Relaxed point defects in LaPrNi8Ru2 (C222)

Each is one defect in a periodic cell, named by the atoms that it adds and removes. Nearby atoms may have rearranged, and its site needn't be the most stable one. Unless it was free, the lattice is the bulk crystal's, which may come from another functional.

One interstitial H atom (HLa3Ni24Pr3Ru6, net moment 17.2 μB), relaxed in r2SCAN with the lattice free:
37
Lattice="7.562 4.4244 0 -15.1225 -0.0025 0 15.1225 0.0025 7.99" pbc="T T T"
Ni 2.532 1.608 0.004
Ni -5.034 2.814 0.004
Ni -7.552 -0.001 1.973
Ni -6.292 2.201 2.022
Ru -3.765 2.201 2.041
Ni -1.251 2.211 1.989
Ru 1.263 2.221 2.041
Ni 3.789 2.221 2.022
Ru 6.31 2.212 1.995
Ni 5.05 4.423 1.973
Ni 10.091 4.424 1.958
Pr 5.051 0.002 3.987
Ni -2.485 1.426 3.988
Ni 2.53 1.388 3.987
Ni 7.547 1.424 3.984
Ni -0.017 2.996 3.988
Ni 5.073 3 3.984
Ni 10.09 3.036 3.987
Pr 2.53 4.423 3.982
Pr 7.569 4.422 3.987
Ni 1.272 2.228 5.949
Ru 3.797 2.236 5.928
Ru 8.823 2.188 5.928
Ni 11.348 2.196 5.949
Ni -2.511 0.003 6
Ni 6.31 2.212 5.983
Ru 13.871 2.213 5.98
Ni 10.091 4.424 6.008
Ni 15.131 4.421 6
H 10.091 4.424 7.66
La 5.068 0.001 7.986
Ni 7.608 1.512 7.983
Ni 12.576 1.511 7.98
Ni 5.011 2.913 7.983
Ni 15.167 2.915 7.98
La 17.652 4.426 7.977
La 22.675 4.426 7.986
